Relaxed structures from a DFT study of interstitial O next to interstitial O in SiC (P63mc)

They can include metastable forms and reference structures, such as a clean host or a free molecule. Learned potentials proposed many of the starting structures, and made any amorphous part.

A periodic cell (C80O2Si80, charge -2), relaxed in r2SCAN:
162
Lattice="-6.1558 10.6621 0 7.6947 -2.6655 -10.0771 -12.3115 -5.3311 0" pbc="T T T"
Si -7.683 -2.68 -10.072
Si -9.239 0.02 -10.072
Si -6.158 -0.001 -10.074
Si -4.607 -7.885 -10.002
Si -6.054 -5.38 -10.003
Si -3.136 -5.364 -10.039
O -4.522 -6.166 -9.245
C -2.629 -5.07 -8.232
C -7.69 -2.656 -8.179
C -4.606 -2.686 -8.188
C 4.6 -2.678 -8.178
C 1.556 -2.65 -8.191
C -1.446 -2.548 -8.205
C -9.22 0.005 -8.178
C -6.156 0.002 -8.185
C -3.082 0.001 -8.19
C 0.006 0.044 -8.196
C 3.02 0.007 -8.19
C -1.545 2.649 -8.192
C -7.703 2.689 -8.187
C -4.61 2.666 -8.187
C 1.547 2.68 -8.192
C -3.036 5.325 -8.191
C -0.018 5.274 -8.191
C -6.008 5.357 -8.203
C -6.356 -5.304 -8.096
C -10.848 2.48 -8.095
Si 0.033 -3.531 -7.561
Si -2.957 -3.395 -7.571
Si -7.698 -0.888 -7.556
Si -4.622 -0.898 -7.562
Si 1.513 -0.874 -7.561
Si -1.511 -0.827 -7.561
Si -6.162 1.781 -7.559
Si -3.083 1.769 -7.559
Si 0.011 1.798 -7.559
Si 3.078 1.781 -7.559
Si -4.549 4.443 -7.557
Si -1.533 4.413 -7.559
Si 1.547 4.449 -7.558
Si -7.497 4.472 -7.57
Si -3.078 7.102 -7.556
Si -4.924 -6.397 -7.536
Si -6.173 -3.572 -7.52
Si 4.513 -0.892 -7.525
Si -9.254 1.776 -7.519
Si -0.053 7.017 -7.526
O -3.533 -5.595 -7.248
C -9.237 -3.556 -5.663
C -3.067 -3.522 -5.679
C -10.775 -0.885 -5.662
C -7.7 -0.889 -5.657
C -4.627 -0.893 -5.669
C -1.542 -0.876 -5.667
C 1.514 -0.888 -5.664
C -6.158 1.775 -5.663
C -3.085 1.77 -5.666
C 0 1.782 -5.664
C -7.662 4.44 -5.679
C -4.609 4.438 -5.66
C -1.549 4.423 -5.662
C -6.158 7.111 -5.663
C -3.098 7.096 -5.657
C -7.76 -6.243 -5.638
C -6.161 -3.565 -5.631
C -12.363 1.732 -5.638
C -9.243 1.782 -5.63
C -10.953 4.339 -5.545
Si -9.313 5.287 -5.202
Si -6.222 -5.358 -4.992
Si -10.77 -2.661 -5.034
Si -7.696 -2.668 -5.029
Si -4.614 -2.673 -5.041
Si -1.54 -2.66 -5.032
Si -9.237 0.004 -5.028
Si -6.159 -0.001 -5.042
Si -3.088 -0.006 -5.045
Si -0.011 0.005 -5.031
Si 3.052 -0.005 -5.033
Si -10.828 2.623 -4.992
Si -7.696 2.675 -5.04
Si -4.618 2.663 -5.036
Si -1.546 2.656 -5.033
Si -6.154 5.332 -5.033
Si -3.079 5.322 -5.028
Si -0.016 5.313 -5.031
Si -4.627 7.998 -5.032
Si -1.565 7.981 -5.021
C -9.232 -5.333 -3.163
C -10.769 -2.663 -3.154
C -4.614 -2.669 -3.153
C -12.314 0.002 -3.162
C -6.156 0 -3.155
C -3.088 -0.007 -3.167
C -0.004 0.002 -3.153
C -7.692 2.672 -3.152
C -1.542 2.66 -3.154
C -9.244 5.325 -3.21
C -7.696 -2.664 -3.143
C -9.233 0 -3.144
C -10.783 2.639 -3.112
C -13.857 2.661 -3.135
C -4.614 2.665 -3.148
C -12.339 5.334 -3.112
C -6.149 5.336 -3.149
C -3.076 5.328 -3.141
C -7.69 8.001 -3.147
C -4.618 8.001 -3.144
Si -10.761 -4.45 -2.528
Si -7.705 -4.438 -2.501
Si -12.313 -1.764 -2.529
Si -9.231 -1.775 -2.498
Si -6.15 -1.778 -2.523
Si -3.076 -1.78 -2.52
Si -13.847 0.884 -2.51
Si -10.774 0.876 -2.501
Si -7.692 0.895 -2.524
Si -4.615 0.887 -2.52
Si -1.55 0.88 -2.517
Si -12.317 3.55 -2.504
Si -3.068 3.548 -2.491
Si -15.391 3.558 -2.511
Si -9.24 3.563 -2.539
Si -6.152 3.559 -2.52
Si -10.768 6.207 -2.538
Si -7.711 6.211 -2.544
Si -4.613 6.224 -2.509
Si -6.155 8.895 -2.491
C -10.699 -4.478 -0.691
C -12.305 -1.697 -0.692
C -1.588 0.859 -0.662
C -9.214 -1.765 -0.621
C -6.132 -1.769 -0.633
C -13.847 0.897 -0.617
C -10.76 0.895 -0.611
C -7.678 0.906 -0.635
C -4.618 0.892 -0.626
C -3.055 3.546 -0.608
C -15.378 3.554 -0.618
C -12.31 3.554 -0.612
C -9.229 3.561 -0.634
C -6.146 3.564 -0.629
C -13.836 6.228 -0.61
C -10.763 6.216 -0.631
C -7.693 6.219 -0.638
C -4.606 6.228 -0.616
C -9.229 8.879 -0.626
C -6.15 8.909 -0.607
Si -7.676 -2.649 -0.01
Si -12.305 0.004 -0.01
Si -9.212 0.009 -0.011
Si -6.147 0.009 -0.006
Si -3.08 -0.004 -0.003
Si -10.765 2.669 -0.003
Si -7.686 2.682 -0.01
Si -4.6 2.674 -0.002
Si -15.38 5.336 -0.009
Si -12.304 5.335 -0.002
Si -9.227 5.332 -0.008
Si -6.148 5.341 -0.008
Si -10.757 7.993 -0.006
Si -7.678 8.004 -0.006
